Relaxed surfaces of Hf12ZrN7 (R-3)

Miller indices refer to the conventional cell with roughly a = 11.6 Å, c = 7.9 Å. A slab's termination, or an adsorbate's site, needn't be the most stable one. Unless it was free, the lattice is the bulk crystal's, which may come from another functional.

A (4-1-32) slab (48 Hf, 28 N and 4 Zr atoms), relaxed in RPBE:
80
Lattice="7.2291 0 0 -1.3603 18.8595 0 0 0 21.9922" pbc="T T F"
N 5.833 4.332 7.418
N 2.901 5.814 7.423
N 4.407 8.745 7.43
N 2.931 13.039 7.393
N 4.429 15.972 7.406
N 0.077 7.3 7.468
N -1.353 18.813 7.492
Hf 3.687 3.791 7.641
Hf 2.281 7.892 7.646
Hf 2.346 15.168 7.606
Hf 2.113 0.772 7.691
Hf 6.51 2.235 7.718
Hf 0.716 5.186 7.668
Zr 5.097 6.536 7.659
Hf 6.507 9.319 7.652
Hf 3.64 10.871 7.7
Hf 0.847 12.389 7.7
Hf 5.009 13.778 7.669
Hf -0.717 16.655 7.687
Hf 3.781 18.091 7.667
Hf 4.339 1.442 9.799
Hf 5.776 4.377 9.843
Hf 4.395 8.702 9.822
N 0.769 12.338 9.85
Hf 4.382 15.948 9.814
Hf 1.548 17.418 9.777
N 2.168 0.701 9.879
N 6.518 2.199 9.887
Hf 1.474 2.865 9.853
Hf 2.956 5.837 9.868
N 5.106 6.573 9.875
Hf 0.01 7.235 9.853
N -0.66 9.418 9.855
Hf 1.47 10.167 9.874
Hf 5.866 11.574 9.865
Hf 2.944 13.076 9.857
Hf 0.065 14.549 9.879
N -0.658 16.688 9.862
N 3.688 18.136 9.858
Zr 5.858 18.85 9.911
N 0.018 0.01 12.143
Hf 2.15 0.773 12.127
Hf 6.546 2.18 12.118
N 1.447 2.929 12.137
Hf 0.777 5.113 12.139
N 2.91 5.775 12.118
Hf 5.06 6.51 12.124
Hf 2.241 7.97 12.149
Hf 6.543 9.482 12.139
N 1.498 10.149 12.105
N 5.848 11.646 12.113
Zr 0.798 12.357 12.081
N 2.968 13.071 12.134
N 0.085 14.519 12.13
Hf -0.638 16.658 12.113
Hf 3.712 18.131 12.136
Hf 3.621 3.646 12.17
Hf 3.677 10.906 12.193
Hf 5.108 13.789 12.215
Hf 2.274 15.259 12.178
Hf 4.376 1.476 14.292
Hf 1.509 3.028 14.34
Hf 5.735 4.455 14.346
Zr 2.919 5.812 14.333
Hf 0.071 7.162 14.324
Hf 1.507 10.113 14.274
Hf 5.903 11.576 14.302
Hf 2.874 13.116 14.325
Hf 0.144 14.552 14.305
Hf 1.647 17.429 14.323
Hf 5.809 18.818 14.293
Hf 4.329 8.557 14.352
Hf 4.31 16.039 14.386
N 0.71 5.047 14.524
N 0.78 12.394 14.5
N 3.609 3.602 14.562
N 5.116 6.533 14.569
N 2.183 8.015 14.574
N 2.226 15.235 14.587
N 3.725 18.168 14.599

A (4-1-32) slab with H added as an adsorbate (1 H, 48 Hf, 28 N and 4 Zr atoms), relaxed in RPBE with the first 40 atoms held:
81
Lattice="7.2291 0 0 -1.3603 18.8595 0 0 0 21.9922" pbc="T T F"
N 2.931 13.039 6.143
N 5.833 4.332 6.168
N 2.901 5.814 6.173
N 0.077 7.3 6.218
N 4.407 8.745 6.18
N 4.429 15.972 6.156
N -1.353 18.813 6.242
Hf 2.113 0.772 6.441
Hf 3.687 3.791 6.391
Hf 0.716 5.186 6.418
Zr 5.097 6.536 6.409
Hf 2.281 7.892 6.396
Hf 6.507 9.319 6.402
Hf 0.847 12.389 6.45
Hf 5.009 13.778 6.419
Hf 2.346 15.168 6.356
Hf -0.717 16.655 6.437
Hf 3.781 18.091 6.417
Hf 6.51 2.235 6.468
Hf 3.64 10.871 6.45
Hf 4.339 1.442 8.549
Hf 1.548 17.418 8.527
N 2.168 0.701 8.629
N 6.518 2.199 8.637
Hf 1.474 2.865 8.603
Hf 5.776 4.377 8.593
Hf 2.956 5.837 8.618
N 5.106 6.573 8.625
Hf 0.01 7.235 8.603
Hf 4.395 8.702 8.572
N -0.66 9.418 8.605
Hf 1.47 10.167 8.624
Hf 5.866 11.574 8.615
N 0.769 12.338 8.6
Hf 2.944 13.076 8.607
Hf 0.065 14.549 8.629
Hf 4.382 15.948 8.564
N -0.658 16.688 8.612
N 3.688 18.136 8.608
Zr 5.858 18.85 8.661
Zr 0.783 12.354 10.834
N 0.019 0.011 10.893
Hf 2.151 0.779 10.879
Hf 6.552 2.188 10.87
N 1.454 2.934 10.889
Hf 3.626 3.654 10.922
Hf 0.791 5.117 10.886
N 2.929 5.792 10.877
Hf 5.078 6.511 10.866
Hf 2.233 7.974 10.888
Hf 6.537 9.479 10.877
N 1.489 10.154 10.863
Hf 3.678 10.908 10.935
N 5.847 11.635 10.887
N 2.962 13.061 10.884
N 0.076 14.515 10.89
Hf 2.272 15.254 10.925
Hf -0.644 16.654 10.862
Hf 3.711 18.134 10.884
Hf 5.104 13.778 10.958
Hf 4.38 1.485 13.043
Hf 1.514 10.125 13.005
Hf 5.806 18.82 13.039
Hf 1.519 3.039 13.092
Hf 5.752 4.473 13.095
Zr 2.939 5.831 13.084
Hf 0.098 7.171 13.061
Hf 5.854 11.497 13.108
Hf 2.864 13.126 13.061
Hf 0.135 14.541 13.06
Hf 4.305 16.037 13.13
Hf 1.645 17.43 13.074
Hf 4.379 8.617 13.179
N 0.766 12.385 13.247
N 3.621 3.615 13.311
N 0.728 5.06 13.278
N 5.14 6.558 13.311
N 2.215 8.044 13.319
N 2.207 15.244 13.337
N 3.719 18.172 13.346
H 5.038 10.117 14.403

A (4-1-32) slab with H added as an adsorbate (1 H, 48 Hf, 28 N and 4 Zr atoms), relaxed in RPBE with the first 40 atoms held:
81
Lattice="7.2291 0 0 -1.3603 18.8595 0 0 0 21.9922" pbc="T T F"
N 2.931 13.039 6.143
N 5.833 4.332 6.168
N 2.901 5.814 6.173
N 0.077 7.3 6.218
N 4.407 8.745 6.18
N 4.429 15.972 6.156
N -1.353 18.813 6.242
Hf 2.113 0.772 6.441
Hf 3.687 3.791 6.391
Hf 0.716 5.186 6.418
Zr 5.097 6.536 6.409
Hf 2.281 7.892 6.396
Hf 6.507 9.319 6.402
Hf 0.847 12.389 6.45
Hf 5.009 13.778 6.419
Hf 2.346 15.168 6.356
Hf -0.717 16.655 6.437
Hf 3.781 18.091 6.417
Hf 6.51 2.235 6.468
Hf 3.64 10.871 6.45
Hf 4.339 1.442 8.549
Hf 1.548 17.418 8.527
N 2.168 0.701 8.629
N 6.518 2.199 8.637
Hf 1.474 2.865 8.603
Hf 5.776 4.377 8.593
Hf 2.956 5.837 8.618
N 5.106 6.573 8.625
Hf 0.01 7.235 8.603
Hf 4.395 8.702 8.572
N -0.66 9.418 8.605
Hf 1.47 10.167 8.624
Hf 5.866 11.574 8.615
N 0.769 12.338 8.6
Hf 2.944 13.076 8.607
Hf 0.065 14.549 8.629
Hf 4.382 15.948 8.564
N -0.658 16.688 8.612
N 3.688 18.136 8.608
Zr 5.858 18.85 8.661
Zr 0.798 12.358 10.831
N 0.018 0.013 10.889
Hf 2.153 0.763 10.875
Hf 6.542 2.178 10.865
N 1.444 2.928 10.888
Hf 3.618 3.641 10.92
Hf 0.775 5.112 10.883
N 2.909 5.769 10.869
Hf 5.057 6.507 10.874
Hf 2.238 7.968 10.899
Hf 6.543 9.482 10.89
N 1.498 10.149 10.854
Hf 3.678 10.906 10.944
N 5.847 11.648 10.864
N 2.967 13.073 10.885
N 0.086 14.519 10.88
Hf 2.272 15.263 10.926
Hf -0.633 16.663 10.864
Hf 3.718 18.136 10.884
Hf 5.109 13.793 10.967
Hf 4.392 1.483 13.041
Hf 1.506 10.112 13.021
H 2.121 0.791 13.056
Hf 1.489 3.028 13.09
Hf 5.727 4.452 13.101
Zr 2.915 5.803 13.084
Hf 0.071 7.155 13.071
Hf 4.325 8.551 13.1
Hf 5.905 11.575 13.05
Hf 2.874 13.121 13.073
Hf 0.142 14.557 13.053
Hf 4.306 16.048 13.137
Hf 1.638 17.421 13.078
Hf 5.809 18.822 13.051
N 0.781 12.398 13.248
N 3.602 3.597 13.319
N 0.705 5.042 13.275
N 5.112 6.528 13.318
N 2.181 8.009 13.322
N 2.226 15.239 13.335
N 3.722 18.17 13.355

A (4-1-32) slab with OH added as an adsorbate (1 H, 48 Hf, 28 N, 1 O and 4 Zr atoms), relaxed in RPBE with the first 40 atoms held:
82
Lattice="7.2291 0 0 -1.3603 18.8595 0 0 0 21.9922" pbc="T T F"
N 2.931 13.039 6.143
N 5.833 4.332 6.168
N 2.901 5.814 6.173
N 0.077 7.3 6.218
N 4.407 8.745 6.18
N 4.429 15.972 6.156
N -1.353 18.813 6.242
Hf 2.113 0.772 6.441
Hf 3.687 3.791 6.391
Hf 0.716 5.186 6.418
Zr 5.097 6.536 6.409
Hf 2.281 7.892 6.396
Hf 6.507 9.319 6.402
Hf 0.847 12.389 6.45
Hf 5.009 13.778 6.419
Hf 2.346 15.168 6.356
Hf -0.717 16.655 6.437
Hf 3.781 18.091 6.417
Hf 6.51 2.235 6.468
Hf 3.64 10.871 6.45
Hf 4.339 1.442 8.549
Hf 1.548 17.418 8.527
N 2.168 0.701 8.629
N 6.518 2.199 8.637
Hf 1.474 2.865 8.603
Hf 5.776 4.377 8.593
Hf 2.956 5.837 8.618
N 5.106 6.573 8.625
Hf 0.01 7.235 8.603
Hf 4.395 8.702 8.572
N -0.66 9.418 8.605
Hf 1.47 10.167 8.624
Hf 5.866 11.574 8.615
N 0.769 12.338 8.6
Hf 2.944 13.076 8.607
Hf 0.065 14.549 8.629
Hf 4.382 15.948 8.564
N -0.658 16.688 8.612
N 3.688 18.136 8.608
Zr 5.858 18.85 8.661
Zr 0.775 12.356 10.834
N 0.018 0.01 10.892
Hf 2.151 0.776 10.878
Hf 6.552 2.185 10.87
N 1.455 2.931 10.887
Hf 3.629 3.652 10.92
Hf 0.792 5.117 10.88
N 2.932 5.788 10.874
Hf 5.076 6.51 10.865
Hf 2.239 7.972 10.885
Hf 6.527 9.485 10.894
N 1.487 10.155 10.86
N 5.844 11.64 10.887
N 2.96 13.06 10.882
N 0.072 14.517 10.888
Hf 2.269 15.253 10.929
Hf -0.646 16.656 10.861
Hf 3.71 18.132 10.884
Hf 3.682 10.914 10.951
Hf 5.1 13.785 10.951
Hf 4.38 1.482 13.044
Hf 0.104 7.153 13.037
Hf 1.507 10.115 12.992
Hf 5.805 18.819 13.04
Hf 1.52 3.035 13.089
Hf 5.751 4.465 13.09
Zr 2.941 5.825 13.082
Hf 5.858 11.51 13.139
Hf 2.841 13.131 13.064
Hf 0.124 14.555 13.058
Hf 4.298 16.038 13.134
Hf 1.641 17.435 13.075
Hf 4.379 8.608 13.22
N 0.749 12.402 13.239
N 3.621 3.611 13.309
N 0.733 5.053 13.275
N 5.141 6.555 13.309
N 2.225 8.039 13.319
N 2.198 15.251 13.339
N 3.718 18.172 13.348
O 5.142 10.112 14.675
H 4.439 10.553 15.189

A (4-1-32) slab (60 Hf, 35 N and 5 Zr atoms), relaxed in r2SCAN:
100
Lattice="7.1542 0 0 -1.3466 18.6639 0 0 0 24.1846" pbc="T T F"
N 5.757 4.289 7.439
N 2.86 5.762 7.416
N 4.363 8.662 7.413
N 2.903 12.908 7.376
N 4.384 15.816 7.413
N 0.068 7.23 7.469
N -1.339 18.618 7.498
Hf 3.631 3.758 7.65
Hf 2.247 7.814 7.617
Hf 6.441 9.23 7.649
Hf 2.333 15.002 7.588
Hf 2.104 0.766 7.699
Hf 6.429 2.209 7.728
Hf 0.7 5.137 7.667
Zr 5.035 6.472 7.656
Hf 3.602 10.758 7.664
Hf 0.834 12.252 7.688
Hf 4.975 13.635 7.655
Hf -0.702 16.483 7.68
Hf 3.737 17.908 7.678
Hf 4.296 1.419 9.788
Hf 1.475 2.851 9.803
Hf 5.706 4.331 9.838
Hf 2.899 5.818 9.836
Hf -0.004 7.157 9.837
Hf 4.329 8.63 9.778
N -0.657 9.322 9.821
Hf 1.47 10.071 9.822
Hf 5.818 11.484 9.781
N 0.79 12.211 9.849
Hf 2.924 12.941 9.803
Hf 0.072 14.368 9.813
Hf 4.351 15.768 9.799
N -0.638 16.508 9.829
Hf 1.539 17.227 9.769
N 2.152 0.692 9.868
N 6.454 2.189 9.863
N 5.035 6.504 9.869
N 3.649 17.919 9.862
Zr 5.801 18.659 9.865
Hf 2.106 0.756 12.047
Hf 6.494 2.163 12.031
Hf -0.665 9.431 12.016
Hf -0.628 16.488 12.025
N 0.031 0.026 12.112
N 1.452 2.887 12.092
Hf 0.797 5.019 12.137
N 2.873 5.749 12.072
Hf 4.991 6.487 12.085
N 1.466 10.06 12.084
Hf 3.631 10.827 12.084
N 5.778 11.504 12.07
Zr 0.779 12.219 12.092
N 2.933 12.935 12.115
Hf 5.08 13.611 12.101
N 0.091 14.379 12.101
Hf 3.72 17.952 12.099
Hf 3.564 3.612 12.153
Hf 2.185 7.951 12.16
Hf 2.222 15.008 12.169
Hf 4.352 1.444 14.347
N 3.604 3.586 14.322
N 0.752 5.083 14.316
Zr 2.911 5.78 14.319
N 5.062 6.519 14.322
N 0.767 12.228 14.335
Hf 1.562 17.282 14.348
N 3.677 17.934 14.315
Hf -1.342 18.621 14.349
Hf 1.429 2.924 14.381
Hf 5.762 4.356 14.397
Hf 0.018 7.212 14.416
N 2.195 7.931 14.356
Hf 4.36 8.67 14.385
Hf 1.485 10.071 14.372
Hf 5.787 11.498 14.382
Hf 2.894 12.955 14.404
Hf 0.087 14.368 14.362
N 2.214 15.117 14.364
Hf 4.382 15.809 14.406
Hf 2.204 0.638 16.517
Hf 6.427 2.017 16.535
Hf 3.629 3.566 16.457
Hf 0.8 5.009 16.485
Hf 4.974 6.531 16.507
Hf 2.259 7.956 16.505
Hf 3.736 10.803 16.529
Hf 0.723 12.186 16.496
Hf 5.109 13.681 16.521
Hf 2.27 15.209 16.535
Zr 3.676 17.967 16.528
Hf 6.378 9.437 16.596
Hf -0.69 16.624 16.567
N 4.301 1.486 16.746
N 2.896 5.821 16.686
N 1.489 17.209 16.716
N 0.044 0.013 16.769
N 4.327 8.623 16.771
N 5.808 11.531 16.808
N 4.348 15.777 16.772

A (4-1-32) slab with Hf12N3Zr beyond the crystal's formula (60 Hf, 31 N and 5 Zr atoms), relaxed in r2SCAN:
96
Lattice="7.1542 0 0 -1.3466 18.6639 0 0 0 24.1846" pbc="T T F"
N 2.861 5.803 7.389
N 4.363 8.674 7.423
N 2.907 12.885 7.36
N 4.379 15.764 7.372
N 0.065 7.259 7.468
Hf 2.236 7.859 7.603
Hf 3.605 10.766 7.648
Hf 4.984 13.621 7.645
Hf 2.341 14.976 7.597
Hf 2.137 0.771 7.71
Hf 6.422 2.282 7.735
Hf 3.533 3.738 7.697
Hf 0.773 5.192 7.69
Zr 5.005 6.548 7.662
Hf 6.45 9.257 7.653
Hf 0.837 12.231 7.683
Hf -0.681 16.401 7.688
Hf 3.671 17.864 7.701
Hf 4.312 1.416 9.747
Hf 1.51 17.235 9.729
Hf 1.433 2.867 9.782
Hf 5.694 4.326 9.812
Hf 2.906 5.832 9.827
Hf -0.014 7.169 9.826
Hf 4.339 8.648 9.785
N -0.658 9.33 9.841
Hf 1.467 10.072 9.827
Hf 5.818 11.494 9.789
Hf 2.927 12.928 9.794
Hf 0.071 14.355 9.797
Hf 4.358 15.784 9.775
N -0.639 16.496 9.845
Zr 5.801 18.659 9.847
N 2.165 0.715 9.885
N 6.447 2.184 9.886
N 5.035 6.515 9.89
N 0.796 12.199 9.852
N 3.634 17.926 9.886
Hf 2.102 0.764 12.038
Hf 6.498 2.156 12.03
Hf -0.662 9.438 12.028
Hf -0.621 16.483 12.014
N 0.032 0.028 12.098
N 1.452 2.887 12.092
Hf 0.802 5.011 12.146
N 2.872 5.747 12.087
Hf 4.994 6.49 12.093
N 1.463 10.053 12.081
Hf 3.629 10.838 12.092
N 5.779 11.496 12.079
Zr 0.779 12.219 12.092
N 2.933 12.942 12.105
Hf 5.082 13.601 12.092
N 0.094 14.386 12.104
Hf 3.717 17.949 12.091
Hf 3.56 3.619 12.155
Hf 2.178 7.955 12.171
Hf 2.219 15.001 12.156
N 3.611 3.591 14.299
N 0.739 5.06 14.3
Zr 2.91 5.78 14.338
N 5.078 6.513 14.299
N 2.196 7.943 14.339
N 0.762 12.24 14.332
N 2.215 15.108 14.343
N 3.677 17.924 14.295
Hf 4.364 1.449 14.373
Hf 1.471 2.907 14.402
Hf 5.746 4.359 14.437
Hf 4.353 8.655 14.41
Hf 1.486 10.084 14.387
Hf 5.785 11.511 14.391
Hf 2.893 12.945 14.395
Hf 0.09 14.367 14.358
Hf 4.373 15.791 14.399
Hf 1.572 17.27 14.358
Hf 5.806 18.607 14.357
Hf 0.048 7.204 14.455
Hf 3.636 3.493 16.449
Hf 2.131 0.583 16.495
Hf 6.525 2.037 16.488
Hf 0.767 5.004 16.474
Hf 5.04 6.575 16.483
Hf 2.238 8.038 16.496
Hf 3.727 10.818 16.539
Hf 0.72 12.208 16.501
Hf 5.106 13.673 16.536
Hf 2.262 15.181 16.532
Zr 3.707 17.891 16.522
Hf 6.371 9.463 16.588
Hf -0.678 16.58 16.581
N 1.492 17.18 16.716
N 4.332 8.674 16.812
N 5.805 11.554 16.825
N 4.349 15.765 16.761
N -1.304 18.635 16.796

A (4-1-32) slab with Hf12N5Zr beyond the crystal's formula (60 Hf, 33 N and 5 Zr atoms), relaxed in r2SCAN:
98
Lattice="7.1542 0 0 -1.3466 18.6639 0 0 0 24.1846" pbc="T T F"
N 2.871 5.792 7.376
N 4.369 8.671 7.42
N 2.909 12.909 7.376
N 4.381 15.813 7.417
N 0.076 7.25 7.463
N 5.797 18.62 7.507
Hf 2.246 7.851 7.597
Hf 6.456 9.254 7.647
Hf 2.324 14.999 7.604
Hf 2.091 0.748 7.718
Hf 6.45 2.189 7.733
Hf 3.546 3.717 7.675
Hf 0.783 5.178 7.669
Zr 5.011 6.541 7.652
Hf 3.608 10.775 7.66
Hf 0.835 12.251 7.691
Hf 4.977 13.642 7.659
Hf -0.705 16.482 7.692
Hf 3.729 17.893 7.693
Hf 4.293 1.434 9.766
Hf 1.445 2.872 9.774
Hf 5.706 4.313 9.791
Hf 2.915 5.818 9.816
Hf -0.006 7.163 9.818
Hf 4.343 8.641 9.781
N -0.652 9.327 9.831
Hf 1.473 10.07 9.825
Hf 5.823 11.494 9.787
Hf 2.922 12.937 9.804
Hf 0.071 14.366 9.813
Hf 4.345 15.769 9.808
N -0.645 16.509 9.84
Hf 1.534 17.222 9.778
N 2.147 0.7 9.881
N 6.453 2.168 9.878
N 5.042 6.506 9.88
N 0.793 12.208 9.852
N 3.643 17.935 9.872
Zr 5.794 18.659 9.88
Hf 2.102 0.765 12.046
Hf 6.493 2.168 12.032
Hf -0.661 9.433 12.021
Hf -0.631 16.484 12.03
N 0.027 0.032 12.133
N 1.452 2.887 12.092
Hf 0.801 5.01 12.138
N 2.877 5.743 12.052
Hf 5.002 6.481 12.081
N 1.466 10.056 12.079
Hf 3.633 10.829 12.084
N 5.779 11.5 12.07
Zr 0.779 12.219 12.092
N 2.933 12.939 12.115
Hf 5.079 13.61 12.101
N 0.091 14.383 12.105
Hf 3.709 17.958 12.104
Hf 3.565 3.607 12.152
Hf 2.189 7.954 12.155
Hf 2.218 15.006 12.164
N 3.605 3.607 14.307
N 0.756 5.075 14.304
Zr 2.917 5.78 14.305
N 5.069 6.504 14.313
N 2.202 7.93 14.344
N 0.764 12.231 14.333
N 3.669 17.932 14.305
Hf 4.352 1.462 14.394
Hf 1.458 2.903 14.411
Hf 5.765 4.341 14.418
Hf 0.023 7.217 14.406
Hf 4.366 8.67 14.377
Hf 1.486 10.072 14.371
Hf 5.79 11.502 14.38
Hf 2.888 12.945 14.397
Hf 0.084 14.368 14.36
N 2.209 15.112 14.354
Hf 4.368 15.798 14.404
Hf 1.563 17.276 14.367
Hf 5.796 18.62 14.368
Hf 2.121 0.597 16.516
Hf 6.512 2.058 16.51
Hf 3.608 3.586 16.452
Hf 0.812 5.027 16.466
Hf 4.982 6.546 16.492
Hf 2.262 7.957 16.492
Hf 3.734 10.797 16.526
Hf 0.722 12.188 16.494
Hf 5.104 13.664 16.525
Hf 2.256 15.185 16.537
Zr 3.7 17.898 16.532
Hf 6.387 9.44 16.58
Hf -0.689 16.588 16.587
N 2.914 5.819 16.678
N 1.482 17.189 16.722
N 4.331 8.626 16.767
N 5.802 11.53 16.809
N 4.343 15.768 16.764
N -1.313 18.647 16.808

A (4-1-32) slab with Hf12NZr beyond the crystal's formula (60 Hf, 29 N and 5 Zr atoms), relaxed in r2SCAN:
94
Lattice="7.1542 0 0 -1.3466 18.6639 0 0 0 24.1846" pbc="T T F"
N 2.84 5.776 7.38
N 0.029 7.206 7.415
N 2.903 12.922 7.353
N 4.377 15.79 7.373
Hf 2.136 7.831 7.619
Hf 2.329 15.001 7.602
Hf 2.135 0.771 7.715
Hf 6.418 2.264 7.739
Hf 3.531 3.719 7.699
Hf 0.763 5.16 7.676
Zr 5.013 6.452 7.69
Hf -0.669 9.285 7.684
Hf 3.595 10.83 7.671
Hf 0.824 12.253 7.693
Hf 4.978 13.661 7.657
Hf -0.681 16.425 7.692
Hf 3.666 17.878 7.703
Hf 4.35 8.647 9.706
Hf 1.514 17.233 9.737
Hf 4.312 1.416 9.761
Hf 1.435 2.87 9.783
Hf 5.702 4.318 9.828
Hf 2.901 5.843 9.812
Hf -0.024 7.182 9.791
Hf 1.492 10.061 9.779
Hf 5.811 11.476 9.764
Hf 2.903 12.935 9.784
Hf 0.063 14.363 9.79
Hf 4.358 15.802 9.777
N -0.644 16.503 9.846
Zr 7.15 0.002 9.851
N 2.166 0.718 9.89
N 6.449 2.178 9.891
N 5.043 6.497 9.917
N -0.639 9.343 9.884
N 0.783 12.198 9.863
N 3.633 17.933 9.888
Hf 2.102 0.769 12.038
Hf 6.499 2.151 12.035
Hf -0.635 9.444 12.026
Hf -0.625 16.481 12.003
N 0.043 0.02 12.111
N 1.452 2.887 12.092
Hf 3.559 3.624 12.15
Hf 0.802 5.006 12.147
N 2.86 5.755 12.073
Hf 4.987 6.502 12.09
N 1.489 10.052 12.06
Hf 3.635 10.839 12.085
N 5.772 11.494 12.075
Zr 0.779 12.219 12.092
N 2.939 12.944 12.109
Hf 5.076 13.6 12.1
N 0.068 14.387 12.125
Hf 3.725 17.937 12.094
Hf 2.183 7.958 12.182
Hf 2.192 14.995 12.158
N 3.609 3.597 14.294
N 0.738 5.057 14.294
Zr 2.908 5.773 14.334
N 5.079 6.505 14.297
N 2.201 7.936 14.339
N 0.774 12.241 14.322
N 2.197 15.096 14.301
N 3.668 17.942 14.267
Hf 4.356 1.456 14.357
Hf 1.469 2.904 14.402
Hf 5.746 4.359 14.423
Hf 0.044 7.206 14.448
Hf 4.354 8.637 14.407
Hf 1.494 10.076 14.395
Hf 5.809 11.503 14.401
Hf 2.901 12.963 14.421
Hf 0.066 14.377 14.406
Hf 1.581 17.257 14.394
Hf 5.81 18.596 14.373
Hf 4.361 15.792 14.479
Hf 3.64 3.511 16.445
Hf 2.141 0.615 16.509
Hf 6.527 2.056 16.485
Hf 0.769 5.004 16.47
Hf 5.045 6.561 16.482
Hf 2.238 8.013 16.492
Hf 3.734 10.778 16.527
Hf 0.734 12.186 16.491
Hf 5.117 13.609 16.514
Hf 2.226 15.154 16.5
Zr 3.699 17.986 16.494
Hf 6.382 9.438 16.583
Hf -0.579 16.608 16.565
N 0.064 -0.001 16.804
N 4.335 8.649 16.812
N 5.808 11.517 16.832
N 1.528 17.233 16.77

A (4-1-32) slab with Hf24N6Zr2 beyond the crystal's formula (60 Hf, 27 N and 5 Zr atoms), relaxed in r2SCAN:
92
Lattice="7.1542 0 0 -1.3466 18.6639 0 0 0 24.1846" pbc="T T F"
N 2.907 12.869 7.337
N 2.845 5.775 7.386
N 0.031 7.197 7.424
Hf 2.134 7.819 7.623
Hf 2.257 14.94 7.639
Hf 2.144 0.792 7.711
Hf 6.414 2.269 7.739
Hf 3.532 3.722 7.701
Hf 0.765 5.152 7.685
Zr 5.015 6.452 7.695
Hf -0.666 9.267 7.702
Hf 3.586 10.782 7.666
Hf 0.842 12.192 7.709
Hf 4.993 13.566 7.697
Hf -0.651 16.443 7.709
Hf 3.66 17.935 7.698
Hf 4.351 8.639 9.723
Hf 4.356 15.811 9.705
Hf 1.529 17.24 9.704
Zr 7.145 0 9.836
Hf 4.31 1.428 9.764
Hf 1.433 2.875 9.778
Hf 5.703 4.32 9.83
Hf 2.902 5.839 9.818
Hf -0.022 7.172 9.803
Hf 1.511 10.034 9.796
Hf 5.821 11.457 9.765
Hf 2.898 12.895 9.768
Hf 0.063 14.363 9.752
N 2.165 0.719 9.895
N 6.446 2.179 9.896
N 5.041 6.492 9.923
N -0.634 9.33 9.903
N 0.779 12.175 9.876
N -0.629 16.521 9.856
N 3.637 17.956 9.89
Hf 2.1 0.773 12.035
Hf 6.503 2.148 12.034
Hf -0.632 9.43 12.047
Hf -0.632 16.478 11.986
N 0.043 0.016 12.098
N 1.452 2.887 12.092
Hf 0.804 5.002 12.15
N 2.861 5.759 12.086
Hf 4.991 6.499 12.098
N 1.482 10.053 12.092
Hf 3.633 10.834 12.104
N 5.768 11.486 12.09
Zr 0.779 12.219 12.092
N 2.943 12.953 12.095
Hf 5.078 13.605 12.08
N 0.075 14.386 12.093
Hf 2.189 15.009 12.138
Hf 3.72 17.94 12.087
Hf 3.555 3.627 12.15
Hf 2.189 7.961 12.198
N 3.612 3.596 14.288
N 0.739 5.056 14.29
Zr 2.913 5.775 14.349
N 5.074 6.483 14.295
N 2.186 7.918 14.329
N 0.779 12.264 14.308
N 2.192 15.109 14.282
N 3.67 17.947 14.262
Hf 4.355 1.455 14.355
Hf 1.47 2.9 14.407
Hf 5.748 4.347 14.42
Hf 1.495 10.076 14.432
Hf 5.814 11.544 14.416
Hf 2.89 12.982 14.419
Hf 0.047 14.405 14.388
Hf 1.579 17.267 14.381
Hf 5.809 18.6 14.367
Hf 0.028 7.199 14.481
Hf 4.356 8.628 14.48
Hf 4.36 15.799 14.462
Hf 3.644 3.506 16.445
Hf 2.138 0.623 16.5
Hf 6.526 2.052 16.484
Hf 0.76 4.983 16.473
Hf 5.052 6.504 16.486
Hf 2.208 7.996 16.476
Hf 6.454 9.499 16.545
Hf 3.719 10.872 16.488
Hf 0.715 12.246 16.476
Hf 5.125 13.657 16.519
Hf 2.223 15.172 16.483
Zr 3.696 17.987 16.49
Hf -0.577 16.62 16.561
N 0.059 0 16.799
N 5.804 11.57 16.848
N 1.526 17.242 16.76
